Relaxed point defects in Th2YSeCuO5 (P4/nmm)

Each is one defect in a periodic cell, named by the atoms that it adds and removes. Nearby atoms may have rearranged, and its site needn't be the most stable one. Unless it was free, the lattice is the bulk crystal's, which may come from another functional.

One O vacancy (Cu10O49Se10Th20Y10, charge +2), loosely relaxed in r2SCAN:
99
Lattice="7.8714 -3.9357 0 3.9357 7.8714 0 3.9357 0 19.8541" pbc="T T T"
O 8.857 2.953 0.016
O 2.963 4.903 0.02
O 6.88 4.942 0.021
O 4.887 6.878 -0.002
O 2.953 0.984 0.204
Th 0.856 1 1.304
Th 5.052 0.975 1.304
Th 8.906 0.983 1.393
Th 4.921 4.919 1.387
Th 8.809 4.92 1.393
O 6.815 -2.882 2.799
O 9.039 -1.119 2.819
O 4.742 -0.848 2.82
O 6.964 0.916 2.799
O 10.895 1.063 2.846
O 4.785 2.777 2.833
O 8.857 2.953 2.818
O 6.819 4.844 2.846
O 5.058 7.065 2.83
Th 6.891 -0.983 4.244
Th 6.887 2.904 4.244
Th 10.826 3 4.245
Th 2.964 3.099 4.346
Th 6.877 6.742 4.348
O 2.954 0.985 5.416
O 4.938 -1.025 5.633
O 8.843 -0.941 5.635
O 6.859 0.978 5.613
O 8.857 2.953 5.611
O 10.854 4.926 5.614
O 10.818 1.028 5.661
O 4.921 2.978 5.655
O 6.897 4.876 5.66
O 4.922 6.864 5.654
Y 8.874 -2.942 6.738
Y 4.905 0.974 6.737
Y 8.827 1.015 6.798
Y 4.922 4.922 6.833
Y 8.886 4.89 6.799
Se 10.823 -1.01 8.335
Se 6.898 6.918 8.336
Se 6.89 -0.986 8.356
Se 6.888 2.946 8.37
Se 10.821 2.961 8.371
Cu 4.924 -0.98 9.914
Cu 8.857 -0.988 9.914
Cu 2.956 0.986 9.947
Cu 6.89 0.979 9.928
Cu 10.819 0.979 9.909
Cu 4.905 2.943 9.919
Cu 8.854 2.955 9.941
Cu 12.813 2.964 9.916
Cu 6.893 4.927 9.909
Cu 10.823 4.924 9.935
Se 4.921 4.921 11.439
Se 8.857 -2.951 11.467
Se 4.928 0.983 11.467
Se 8.862 0.977 11.461
Se 8.847 4.932 11.463
Y 6.888 -0.982 13.103
Y 10.823 -0.984 13.095
Y 6.889 2.953 13.101
Y 10.823 2.952 13.095
Y 6.893 6.891 13.097
O 10.827 -2.95 14.221
O 4.922 -0.983 14.227
O 8.857 -0.979 14.221
O 6.89 0.986 14.243
O 10.824 0.985 14.218
O 4.922 2.951 14.217
O 8.857 2.954 14.222
O 12.793 2.951 14.216
O 6.891 4.921 14.223
O 10.822 4.919 14.224
Th 4.92 0.981 15.609
Th 8.859 0.989 15.608
Th 12.794 0.979 15.594
Th 8.857 4.921 15.61
Th 12.792 4.927 15.594
O 10.824 -2.954 17.027
O 8.849 -0.978 17.028
O 10.827 0.988 17.027
O 4.932 2.948 17.026
O 8.858 2.954 17.039
O 12.792 2.953 17.024
O 8.858 6.888 17.041
O 6.89 0.985 17.106
O 6.886 4.91 17.051
O 10.829 4.932 17.051
Th 6.884 -0.985 18.433
Th 10.826 -0.983 18.378
Th 14.746 2.943 18.402
Th 6.896 2.956 18.434
Th 10.839 2.964 18.403
O 10.791 -2.954 19.842
O 8.878 -0.981 19.832
O 12.773 -0.985 19.831
O 10.859 0.988 19.841
O 8.892 2.964 19.852

One O vacancy (Cu10O49Se10Th20Y10, charge +1, atomic moments summing to 0.4 μB), relaxed in r2SCAN:
99
Lattice="7.8714 -3.9357 0 3.9357 7.8714 0 3.9357 0 19.8541" pbc="T T T"
O 6.881 -2.954 -0.001
O 6.898 0.988 -0.002
O 8.858 2.953 0.004
O 2.957 4.911 0.009
O 6.886 4.93 0.009
O 2.954 0.985 0.09
Th 0.921 0.99 1.352
Th 4.987 0.98 1.351
Th 8.881 0.985 1.399
Th 4.922 4.921 1.396
Th 8.834 4.92 1.399
O 6.852 -2.917 2.803
O 8.942 -1.046 2.814
O 4.837 -0.92 2.813
O 6.927 0.952 2.803
O 10.858 1.023 2.825
O 4.858 2.869 2.815
O 8.857 2.953 2.812
O 6.856 4.883 2.825
O 4.985 6.972 2.815
Th 6.889 -0.983 4.228
Th 6.888 2.931 4.227
Th 10.827 2.975 4.228
Th 2.958 3.024 4.278
Th 6.885 6.817 4.278
O 2.954 0.985 5.521
O 4.93 -1.003 5.623
O 8.849 -0.963 5.624
O 6.876 0.984 5.611
O 10.821 0.997 5.629
O 4.922 2.967 5.633
O 8.857 2.953 5.612
O 6.893 4.909 5.629
O 10.839 4.922 5.611
O 4.921 6.875 5.633
Y 8.864 -2.946 6.732
Y 4.915 0.98 6.731
Y 8.842 0.999 6.761
Y 4.921 4.921 6.778
Y 8.872 4.907 6.761
Se 6.89 -0.985 8.363
Se 10.824 -0.998 8.353
Se 6.888 2.951 8.369
Se 10.822 2.957 8.369
Se 6.894 6.904 8.354
Cu 4.924 -0.983 9.919
Cu 8.858 -0.985 9.919
Cu 2.955 0.986 9.938
Cu 6.89 0.982 9.924
Cu 10.821 0.981 9.912
Cu 4.91 2.948 9.923
Cu 8.855 2.955 9.932
Cu 12.806 2.959 9.919
Cu 6.891 4.925 9.915
Cu 10.824 4.922 9.929
Se 8.856 -2.951 11.472
Se 4.926 0.984 11.474
Se 8.86 0.981 11.469
Se 4.919 4.923 11.46
Se 8.853 4.925 11.471
Y 6.889 -0.982 13.115
Y 10.825 -0.983 13.111
Y 6.89 2.953 13.114
Y 10.825 2.952 13.112
Y 6.891 6.89 13.112
O 10.827 -2.95 14.231
O 4.922 -0.983 14.234
O 8.857 -0.982 14.231
O 6.89 0.985 14.241
O 10.824 0.985 14.23
O 4.922 2.953 14.23
O 8.857 2.953 14.232
O 12.793 2.952 14.229
O 6.89 4.921 14.231
O 10.824 4.92 14.232
Th 4.922 0.984 15.622
Th 8.858 0.986 15.622
Th 12.794 0.983 15.615
Th 8.858 4.921 15.621
Th 12.793 4.922 15.615
O 10.825 -2.952 17.038
O 8.854 -0.981 17.035
O 10.826 0.986 17.037
O 4.926 2.951 17.035
O 8.857 2.953 17.041
O 12.793 2.953 17.035
O 6.889 4.916 17.047
O 10.826 4.926 17.047
O 8.858 6.888 17.041
O 6.89 0.985 17.073
Th 6.888 -0.984 18.439
Th 10.825 -0.983 18.414
Th 14.756 2.947 18.425
Th 6.892 2.954 18.439
Th 10.831 2.959 18.425
O 8.869 -0.984 19.842
O 12.782 -0.981 19.842
O 8.873 2.96 19.85
O 8.842 6.881 19.85

One Se vacancy (Cu10O50Se9Th20Y10, charge +2), loosely relaxed in r2SCAN:
99
Lattice="7.8714 -3.9357 0 3.9357 7.8714 0 3.9357 0 19.8541" pbc="T T T"
O 6.887 -2.953 0.001
O 4.921 -0.986 -0.002
O 8.855 -0.986 0.014
O 2.954 0.98 0.013
O 6.888 0.982 0.011
O 4.922 2.951 0.012
O 8.857 2.951 0.001
O 2.953 4.92 0.012
O 6.889 4.919 0.001
O 4.92 6.886 0.011
Th 0.983 0.982 1.4
Th 4.925 0.98 1.405
Th 8.856 0.984 1.403
Th 4.92 4.92 1.404
Th 8.856 4.919 1.4
O 6.888 -2.953 2.813
O 4.921 -0.987 2.81
O 8.857 -0.986 2.818
O 2.952 0.982 2.816
O 6.891 0.982 2.817
O 10.824 0.983 2.815
O 4.919 2.949 2.815
O 8.857 2.952 2.812
O 6.888 4.919 2.811
O 4.92 6.888 2.818
Th 2.949 -0.983 4.193
Th 6.893 -0.989 4.193
Th 2.95 2.945 4.196
Th 6.888 2.951 4.186
Th 10.827 2.957 4.193
O 4.922 -0.985 5.606
O 8.857 -0.99 5.626
O 2.949 0.981 5.623
O 6.896 0.98 5.61
O 10.825 0.984 5.605
O 4.92 2.944 5.613
O 8.859 2.957 5.611
O 6.883 4.921 5.609
O 10.829 4.918 5.623
O 4.921 6.89 5.624
Y 8.858 -2.954 6.694
Y 4.929 0.972 6.659
Y 8.867 0.991 6.658
Y 4.911 4.911 6.658
Y 8.849 4.929 6.659
Se 6.893 2.953 8.314
Se 6.856 -1.036 8.421
Se 10.778 -0.953 8.423
Se 10.879 2.919 8.421
Se 6.929 6.937 8.424
Cu 8.722 -0.288 9.622
Cu 3.647 1.117 9.624
Cu 10.142 4.784 9.626
Cu 5.064 6.191 9.624
Cu 6.447 1.075 9.777
Cu 8.779 2.502 9.77
Cu 5.01 3.401 9.774
Cu 7.344 4.826 9.78
Cu 4.93 -0.983 10.038
Cu 10.829 0.985 10.024
Se 8.825 0.924 11.617
Se 4.857 1.009 11.62
Se 8.929 4.897 11.623
Se 4.95 4.983 11.619
Y 6.834 -0.94 13.209
Y 10.87 -0.931 13.208
Y 10.778 2.898 13.209
Y 6.889 2.952 13.2
Y 6.943 6.841 13.209
O 10.81 -2.946 14.191
O 8.849 -1.001 14.188
O 12.798 2.966 14.191
O 10.84 4.912 14.193
O 4.921 -0.984 14.309
O 6.872 0.99 14.283
O 10.825 0.983 14.306
O 8.849 2.935 14.286
O 4.927 2.967 14.285
O 6.904 4.912 14.284
Th 12.792 4.919 15.638
Th 4.91 0.993 15.702
Th 8.847 0.972 15.7
Th 12.802 0.992 15.703
Th 8.866 4.91 15.702
O 10.819 -2.95 17.033
O 8.853 -0.989 17.032
O 12.797 2.955 17.032
O 10.828 4.914 17.034
O 6.881 0.983 17.066
O 10.823 0.983 17.072
O 8.856 2.942 17.068
O 4.92 2.958 17.066
O 6.896 4.919 17.066
O 8.855 6.887 17.072
Th 6.886 -0.989 18.473
Th 10.824 -0.985 18.474
Th 10.83 2.949 18.475
Th 6.885 2.951 18.486
Th 14.761 2.953 18.475

One Se vacancy (Cu10O50Se9Th20Y10, charge -2), loosely relaxed in r2SCAN:
99
Lattice="7.8714 -3.9357 0 3.9357 7.8714 0 3.9357 0 19.8541" pbc="T T T"
Th 0.987 0.984 1.393
Th 4.923 0.983 1.393
Th 8.858 0.982 1.394
Th 4.921 4.918 1.393
Th 8.855 4.921 1.393
O 6.889 -2.95 2.785
O 4.922 -0.984 2.78
O 8.86 -0.985 2.784
O 2.954 0.982 2.785
O 6.891 0.982 2.774
O 10.825 0.984 2.775
O 4.922 2.95 2.791
O 8.857 2.953 2.789
O 6.888 4.922 2.775
O 4.918 6.889 2.783
Th 2.946 -0.984 4.225
Th 6.896 -0.984 4.225
Th 2.957 2.946 4.232
Th 6.889 2.952 4.232
Th 10.821 2.957 4.232
O 4.921 -0.984 5.573
O 8.862 -0.995 5.588
O 2.952 0.978 5.602
O 6.893 0.987 5.568
O 10.825 0.984 5.558
O 4.92 2.943 5.606
O 8.858 2.96 5.606
O 6.884 4.917 5.568
O 10.826 4.925 5.602
O 4.916 6.898 5.587
Y 8.857 -2.952 6.78
Y 4.935 0.956 6.758
Y 8.876 0.973 6.764
Y 4.902 4.929 6.764
Y 8.843 4.948 6.757
Se 6.914 -0.95 8.325
Se 6.89 2.95 8.321
Se 6.858 6.852 8.325
Se 10.744 -0.957 8.375
Se 10.912 2.924 8.375
Cu 4.898 2.781 9.747
Cu 8.885 3.124 9.744
Cu 4.915 -0.986 9.794
Cu 6.813 0.901 9.892
Cu 10.825 0.983 9.945
Cu 6.957 4.997 9.886
Cu 8.937 -0.905 10.409
Cu 12.71 2.871 10.405
Cu 10.023 -2.998 10.921
Cu 11.622 4.961 10.918
Se 4.641 0.924 11.377
Se 8.745 1.275 11.433
Se 5.033 4.628 11.435
Se 9.134 4.977 11.374
Y 6.91 -0.963 13.041
Y 10.813 -1 13.046
Y 10.84 2.964 13.046
Y 6.872 6.861 13.042
Y 6.891 2.95 13.089
O 10.803 -2.963 14.198
O 4.923 -0.986 14.214
O 8.856 -0.983 14.191
O 6.885 0.993 14.212
O 10.826 0.982 14.191
O 4.922 2.933 14.239
O 12.795 2.946 14.191
O 8.859 2.966 14.239
O 6.895 4.905 14.213
O 10.851 4.926 14.197
Th 4.914 0.973 15.576
Th 8.863 0.988 15.574
Th 12.79 0.977 15.575
Th 8.865 4.926 15.576
Th 12.795 4.918 15.573
O 10.824 -2.955 17.013
O 8.86 -0.984 17.006
O 6.89 0.983 17.01
O 10.826 0.983 17.004
O 8.861 2.949 17.023
O 12.792 2.949 17.008
O 4.92 2.951 17.023
O 6.891 4.917 17.01
O 10.829 4.92 17.011
O 8.859 6.885 17.021
Th 6.892 -0.983 18.411
Th 10.827 -0.985 18.411
Th 6.891 2.95 18.411
Th 14.761 2.949 18.41
Th 10.825 2.951 18.413
O 10.825 -2.953 19.826
O 8.858 -0.984 19.823
O 12.793 -0.985 19.829
O 6.89 0.982 19.825
O 10.826 0.983 19.819
O 8.858 2.951 19.831
O 12.795 2.951 19.826
O 6.89 4.92 19.821
O 10.826 4.919 19.821
O 8.858 6.887 19.827

One Se vacancy (Cu10O50Se9Th20Y10, charge -1, atomic moments summing to 0.6 μB), loosely relaxed in r2SCAN:
99
Lattice="7.8714 -3.9357 0 3.9357 7.8714 0 3.9357 0 19.8541" pbc="T T T"
Th 0.985 0.982 1.396
Th 4.924 0.983 1.399
Th 8.858 0.983 1.398
Th 4.921 4.92 1.398
Th 8.856 4.919 1.398
O 6.889 -2.951 2.796
O 4.921 -0.985 2.797
O 8.858 -0.986 2.795
O 2.954 0.982 2.795
O 6.891 0.982 2.791
O 10.825 0.983 2.788
O 4.923 2.95 2.801
O 8.855 2.952 2.799
O 6.889 4.92 2.791
O 4.92 6.888 2.795
Th 2.95 -0.984 4.226
Th 6.892 -0.985 4.226
Th 2.957 2.948 4.228
Th 6.889 2.951 4.232
Th 10.821 2.954 4.227
O 4.921 -0.985 5.611
O 8.86 -0.993 5.601
O 2.954 0.979 5.614
O 6.89 0.983 5.595
O 10.825 0.983 5.582
O 4.919 2.946 5.622
O 8.859 2.957 5.621
O 6.888 4.919 5.595
O 10.823 4.923 5.614
O 4.918 6.895 5.602
Y 8.857 -2.953 6.768
Y 4.927 0.97 6.756
Y 8.871 0.968 6.758
Y 4.907 4.934 6.759
Y 8.85 4.932 6.756
Se 6.891 2.952 8.347
Se 6.943 -0.977 8.384
Se 10.749 -0.98 8.399
Se 10.898 2.946 8.399
Se 6.835 6.877 8.388
Cu 4.92 -0.987 9.816
Cu 4.903 2.874 9.808
Cu 8.877 3.027 9.81
Cu 6.79 0.952 9.896
Cu 10.825 0.983 9.936
Cu 6.985 4.946 9.897
Cu 8.873 -0.925 10.158
Cu 12.776 2.893 10.16
Cu 10.075 -2.966 10.765
Cu 11.579 4.935 10.766
Se 4.667 0.954 11.376
Se 9.116 4.946 11.374
Se 8.775 1.137 11.459
Se 5.001 4.765 11.459
Y 6.892 -0.973 13.062
Y 10.825 -0.985 13.063
Y 10.826 2.95 13.062
Y 6.89 2.951 13.087
Y 6.888 6.873 13.061
O 10.807 -2.957 14.189
O 4.922 -0.985 14.206
O 8.854 -0.991 14.174
O 6.88 0.992 14.204
O 10.825 0.983 14.202
O 4.921 2.943 14.22
O 8.859 2.958 14.22
O 12.797 2.956 14.173
O 6.899 4.909 14.203
O 10.845 4.921 14.189
Th 4.916 0.981 15.589
Th 8.858 0.984 15.586
Th 12.793 0.981 15.586
Th 8.865 4.92 15.589
Th 12.794 4.919 15.581
O 10.824 -2.954 17.011
O 8.859 -0.984 17.003
O 6.889 0.983 17.01
O 10.826 0.983 17.008
O 8.859 2.948 17.017
O 12.793 2.949 17.003
O 4.921 2.954 17.017
O 6.892 4.919 17.009
O 10.828 4.919 17.01
O 8.858 6.886 17.015
Th 6.889 -0.984 18.418
Th 10.827 -0.985 18.419
Th 14.762 2.95 18.419
Th 6.89 2.951 18.418
Th 10.825 2.951 18.419
O 10.824 -2.953 19.83
O 8.858 -0.985 19.83
O 12.793 -0.985 19.833
O 6.89 0.983 19.831
O 10.825 0.983 19.828
O 8.858 2.951 19.835
O 12.793 2.951 19.829
O 6.889 4.918 19.828
O 10.826 4.919 19.829
O 8.858 6.886 19.831

One Y vacancy (Cu10O50Se10Th20Y9, charge -3), loosely relaxed in r2SCAN:
99
Lattice="7.8714 -3.9357 0 3.9357 7.8714 0 3.9357 0 19.8541" pbc="T T T"
Th 0.985 0.984 1.421
Th 4.918 0.983 1.458
Th 8.859 0.981 1.457
Th 4.92 4.921 1.457
Th 8.861 4.92 1.459
O 6.902 -2.956 2.743
O 8.853 -0.995 2.743
O 2.941 0.987 2.743
O 4.926 6.898 2.743
O 4.922 -0.984 2.808
O 6.894 0.99 2.81
O 10.825 0.984 2.809
O 4.929 2.947 2.811
O 8.85 2.955 2.811
O 6.885 4.913 2.81
Th 2.948 -0.954 4.295
Th 6.895 -1.015 4.295
Th 2.923 2.944 4.296
Th 6.89 2.952 4.279
Th 10.855 2.959 4.295
O 8.833 -0.784 5.458
O 3.152 1.007 5.458
O 10.626 4.897 5.457
O 4.944 6.687 5.458
O 6.816 1.008 5.647
O 8.833 2.878 5.65
O 6.963 4.894 5.647
O 4.922 -0.984 5.682
O 10.825 0.984 5.681
O 4.945 3.024 5.65
Y 8.841 0.933 6.739
Y 4.87 0.999 6.737
Y 8.909 4.904 6.736
Y 4.937 4.969 6.738
Se 6.886 -0.964 8.402
Se 10.844 -0.987 8.406
Se 6.892 2.956 8.449
Se 10.806 2.95 8.403
Se 6.885 6.87 8.4
Cu 4.919 -0.983 9.881
Cu 8.859 -0.99 9.883
Cu 2.949 0.97 9.883
Cu 6.846 0.964 9.926
Cu 10.825 0.981 9.878
Cu 8.881 2.913 9.936
Cu 12.784 2.946 9.88
Cu 4.903 2.99 9.934
Cu 6.927 4.947 9.929
Cu 10.826 4.926 9.88
Se 8.855 -2.956 11.5
Se 4.896 0.991 11.527
Se 8.847 0.959 11.526
Se 4.928 4.945 11.528
Se 8.883 4.913 11.527
Y 6.891 -0.986 13.099
Y 10.822 -0.986 13.099
Y 6.889 2.952 13.1
Y 10.826 2.952 13.101
Y 6.888 6.887 13.099
O 10.822 -2.952 14.239
O 4.922 -0.985 14.241
O 8.856 -0.986 14.248
O 6.889 0.984 14.238
O 10.824 0.984 14.242
O 4.921 2.953 14.241
O 8.857 2.95 14.246
O 12.793 2.952 14.248
O 6.89 4.919 14.243
O 10.827 4.918 14.244
Th 4.921 0.983 15.63
Th 8.856 0.984 15.633
Th 12.791 0.982 15.633
Th 8.859 4.92 15.633
Th 12.793 4.918 15.635
O 10.824 -2.953 17.027
O 8.857 -0.984 17.038
O 6.89 0.984 17.026
O 10.824 0.985 17.038
O 12.791 2.95 17.041
O 4.921 2.952 17.027
O 8.859 2.952 17.039
O 6.889 4.919 17.035
O 10.826 4.917 17.039
O 8.858 6.887 17.027
Th 6.889 -0.985 18.466
Th 10.825 -0.983 18.467
Th 6.89 2.953 18.466
Th 10.824 2.951 18.477
Th 14.76 2.95 18.467
O 10.816 -2.952 19.814
O 8.857 -0.984 19.847
O 12.793 -0.976 19.814
O 6.899 0.984 19.813
O 10.824 0.984 19.847
O 8.858 2.952 19.848
O 12.792 2.951 19.848
O 6.89 4.919 19.846
O 10.826 4.918 19.848
O 8.858 6.878 19.815

One Cu vacancy (Cu9O50Se10Th20Y10, charge -1), loosely relaxed in r2SCAN:
99
Lattice="7.8714 -3.9357 0 3.9357 7.8714 0 3.9357 0 19.8541" pbc="T T T"
O 2.951 0.983 -0.002
Th 0.981 0.986 1.415
Th 4.921 0.983 1.412
Th 8.853 0.983 1.413
Th 4.921 4.919 1.413
Th 8.857 4.919 1.411
O 6.886 -2.949 2.812
O 4.917 -0.985 2.812
O 8.857 -0.982 2.812
O 2.952 0.983 2.808
O 6.886 0.982 2.812
O 10.823 0.985 2.805
O 4.919 2.951 2.813
O 8.855 2.952 2.813
O 6.889 4.919 2.806
O 4.919 6.889 2.811
Th 2.946 -0.983 4.234
Th 6.889 -0.983 4.24
Th 6.887 2.945 4.239
Th 2.954 2.952 4.233
Th 10.823 2.961 4.239
O 4.913 -0.981 5.615
O 8.862 -0.984 5.618
O 2.953 0.985 5.612
O 6.887 0.98 5.623
O 10.826 0.993 5.599
O 4.919 2.948 5.624
O 8.855 2.953 5.621
O 6.883 4.913 5.599
O 10.822 4.926 5.622
O 4.919 6.893 5.622
Y 8.867 -2.949 6.758
Y 4.906 0.984 6.76
Y 8.875 0.977 6.753
Y 4.919 4.921 6.76
Y 8.833 4.93 6.753
Se 6.886 -0.987 8.358
Se 10.825 -0.98 8.379
Se 6.893 2.946 8.376
Se 10.82 2.963 8.366
Se 6.887 6.889 8.376
Cu 4.904 -0.979 9.927
Cu 8.868 -0.988 9.924
Cu 6.884 0.956 9.921
Cu 10.834 0.975 9.911
Cu 4.898 2.926 9.925
Cu 8.862 2.949 9.92
Cu 12.807 2.962 9.925
Cu 10.833 4.934 9.934
Cu 6.882 4.956 9.915
Se 8.854 -2.949 11.464
Se 4.927 0.979 11.465
Se 8.867 0.991 11.479
Se 4.922 4.918 11.481
Se 8.847 4.907 11.48
Y 6.888 -0.987 13.087
Y 10.826 -0.998 13.081
Y 6.878 2.927 13.093
Y 10.835 2.97 13.091
Y 6.888 6.896 13.083
O 10.825 -2.953 14.227
O 4.914 -0.987 14.226
O 8.864 -0.986 14.224
O 6.896 0.977 14.241
O 10.828 0.982 14.223
O 4.917 2.945 14.229
O 8.857 2.949 14.226
O 12.795 2.956 14.229
O 6.885 4.918 14.22
O 10.816 4.921 14.242
Th 4.926 0.979 15.609
Th 8.856 0.983 15.605
Th 12.795 0.983 15.602
Th 8.851 4.915 15.606
Th 12.788 4.92 15.61
O 10.824 -2.953 17.034
O 8.86 -0.986 17.034
O 6.887 0.981 17.04
O 10.826 0.982 17.032
O 8.858 2.949 17.035
O 4.918 2.95 17.034
O 12.791 2.951 17.034
O 6.886 4.918 17.033
O 10.823 4.92 17.038
O 8.852 6.886 17.035
Th 6.889 -0.985 18.433
Th 10.824 -0.985 18.438
Th 6.89 2.948 18.431
Th 14.755 2.949 18.435
Th 10.825 2.954 18.435
O 10.825 -2.953 19.848
O 12.794 -0.985 19.849
O 10.823 0.984 19.848
O 6.888 4.917 19.849
O 8.855 -0.984 19.851
O 12.791 2.95 19.851
O 8.855 2.951 19.851
O 10.824 4.92 19.851
O 8.855 6.887 19.85

One Th vacancy (Cu10O50Se10Th19Y10, charge -4), loosely relaxed in r2SCAN:
99
Lattice="7.8714 -3.9357 0 3.9357 7.8714 0 3.9357 0 19.8541" pbc="T T T"
O 4.919 -0.984 0.021
O 2.95 4.92 0.021
Th 8.835 0.905 1.408
Th 4.84 1.002 1.407
Th 8.932 4.902 1.407
Th 4.938 4.999 1.405
O 4.918 -0.984 2.785
O 6.813 1 2.808
O 10.823 0.984 2.784
O 8.839 2.879 2.807
O 4.934 3.026 2.808
O 6.959 4.904 2.808
O 6.717 -2.974 2.968
O 8.831 -0.815 2.97
O 3.119 1.008 2.968
O 4.941 6.719 2.968
Th 6.898 -1.017 4.155
Th 2.938 -0.949 4.155
Th 2.917 2.938 4.156
Th 6.887 2.951 4.156
Th 10.855 2.966 4.155
O 4.918 -0.984 5.631
O 6.893 0.989 5.622
O 10.822 0.984 5.628
O 4.924 2.945 5.623
O 8.848 2.959 5.623
O 6.879 4.915 5.621
O 8.852 -0.995 5.694
O 2.939 0.986 5.693
O 10.833 4.918 5.692
O 4.92 6.899 5.693
Y 8.854 -2.952 6.731
Y 4.92 0.984 6.669
Y 8.855 0.986 6.669
Y 4.918 4.919 6.669
Y 8.852 4.92 6.668
Se 6.873 -0.967 8.408
Se 10.838 -0.974 8.41
Se 10.807 2.942 8.406
Se 6.886 2.952 8.396
Se 6.893 6.873 8.409
Cu 8.857 -0.979 9.921
Cu 2.951 0.983 9.921
Cu 6.888 0.991 9.944
Cu 10.823 0.985 9.944
Cu 12.786 2.947 9.923
Cu 8.846 2.951 9.942
Cu 6.886 4.911 9.939
Cu 10.816 4.922 9.914
Cu 4.918 -0.987 9.953
Cu 4.926 2.958 9.951
Se 8.847 -2.951 11.477
Se 4.917 0.986 11.488
Se 8.858 0.98 11.498
Se 4.921 4.931 11.499
Se 8.857 4.908 11.496
Y 6.892 -0.988 13.144
Y 10.817 -0.98 13.145
Y 6.891 2.956 13.145
Y 6.881 6.881 13.145
Y 10.821 2.952 13.159
O 10.813 -2.953 14.193
O 4.918 -0.993 14.195
O 8.854 -0.985 14.229
O 6.894 0.984 14.196
O 10.821 0.985 14.229
O 4.918 2.959 14.197
O 8.855 2.952 14.233
O 12.788 2.951 14.231
O 6.886 4.919 14.229
O 10.823 4.918 14.229
Th 4.917 0.983 15.642
Th 8.851 0.982 15.684
Th 12.791 0.98 15.683
Th 8.852 4.922 15.685
Th 12.793 4.921 15.684
O 10.833 -2.956 16.964
O 8.854 -0.984 17.022
O 6.874 0.987 16.965
O 10.828 0.989 17.024
O 4.915 2.94 16.965
O 8.86 2.945 17.024
O 12.783 2.957 17.024
O 6.885 4.919 17.022
O 10.817 4.914 17.023
O 8.858 6.899 16.964
Th 6.876 -0.954 18.518
Th 10.831 -1.017 18.518
Th 6.856 2.941 18.518
Th 10.82 2.953 18.509
Th 14.79 2.962 18.517
O 10.656 -2.976 19.695
O 12.768 -0.819 19.695
O 7.052 1.006 19.694
O 8.876 6.722 19.694
O 10.75 0.999 19.848
O 12.775 2.879 19.849
O 10.895 4.904 19.849
O 8.869 3.024 19.85

One interstitial Se atom (Cu10O50Se11Th20Y10, charge -2), loosely relaxed in r2SCAN:
101
Lattice="7.8714 -3.9357 0 3.9357 7.8714 0 3.9357 0 19.8541" pbc="T T T"
O 6.892 -2.951 0.015
O 4.924 -0.986 0.01
O 8.863 -0.985 0.001
O 2.957 0.985 0.001
O 8.861 2.952 0.01
O 6.894 4.919 0.009
O 4.925 6.887 0.001
Th 0.989 0.983 1.398
Th 4.923 0.984 1.391
Th 8.86 0.985 1.39
Th 4.924 4.922 1.391
Th 8.862 4.919 1.4
O 6.894 -2.948 2.785
O 4.923 -0.982 2.773
O 8.86 -0.982 2.78
O 2.954 0.983 2.779
O 6.891 0.98 2.765
O 10.827 0.985 2.765
O 4.919 2.954 2.763
O 8.864 2.951 2.772
O 6.89 4.927 2.771
O 4.921 6.889 2.78
Th 2.96 -0.985 4.194
Th 6.884 -0.98 4.195
Th 10.823 2.95 4.193
Th 2.958 2.959 4.189
Th 6.892 2.954 4.176
O 4.92 -0.982 5.523
O 6.881 1 5.527
O 10.825 0.985 5.512
O 8.844 2.943 5.53
O 4.939 2.967 5.519
O 6.902 4.908 5.528
O 8.855 -0.964 5.557
O 2.97 0.989 5.553
O 10.809 4.92 5.558
O 4.924 6.873 5.557
Y 8.859 -2.948 6.622
Y 4.927 1.002 6.672
Y 8.847 0.995 6.677
Y 4.936 4.912 6.675
Y 8.851 4.913 6.678
Se 11.071 -0.778 8.235
Se 10.589 2.742 8.249
Se 6.663 -0.743 8.254
Se 6.89 2.957 8.315
Se 7.09 6.632 8.268
Se 8.867 -2.936 9.351
Cu 3.426 1.004 9.509
Cu 12.805 2.507 9.544
Cu 10.381 4.863 9.539
Cu 8.737 -0.526 9.573
Cu 4.918 -1.007 10.027
Cu 10.793 0.956 9.988
Cu 6.715 1.078 9.954
Cu 8.763 2.832 9.969
Cu 4.963 3.066 9.973
Cu 6.968 4.837 10.003
Se 8.823 0.894 11.527
Se 4.817 1.013 11.53
Se 8.955 4.877 11.524
Se 4.944 5.011 11.521
Se 8.861 -2.955 12.24
Y 6.891 2.948 13.133
Y 6.935 -1.038 13.185
Y 10.779 -1.03 13.186
Y 10.879 2.992 13.185
Y 6.848 6.933 13.185
O 4.925 -0.988 14.264
O 6.895 0.991 14.254
O 10.829 0.981 14.262
O 4.935 2.947 14.255
O 8.85 2.95 14.253
O 6.89 4.905 14.253
O 10.9 -2.948 14.416
O 8.852 -0.917 14.414
O 12.803 2.877 14.419
O 10.759 4.908 14.414
Th 4.952 0.974 15.659
Th 8.867 1.005 15.658
Th 12.79 0.952 15.659
Th 8.833 4.924 15.657
Th 12.798 4.918 15.66
O 10.83 -2.957 17.11
O 8.865 -0.986 17.108
O 6.909 0.983 17.071
O 10.829 0.982 17.065
O 4.928 2.932 17.073
O 12.794 2.948 17.108
O 8.858 2.966 17.068
O 6.877 4.915 17.071
O 10.827 4.921 17.107
O 8.86 6.884 17.068
Th 6.899 -0.99 18.45
Th 10.823 -0.992 18.45
Th 6.893 2.946 18.453
Th 10.834 2.956 18.451
Th 14.758 2.958 18.452
O 8.858 2.953 19.848
O 6.892 4.916 19.847
O 10.828 0.983 19.85
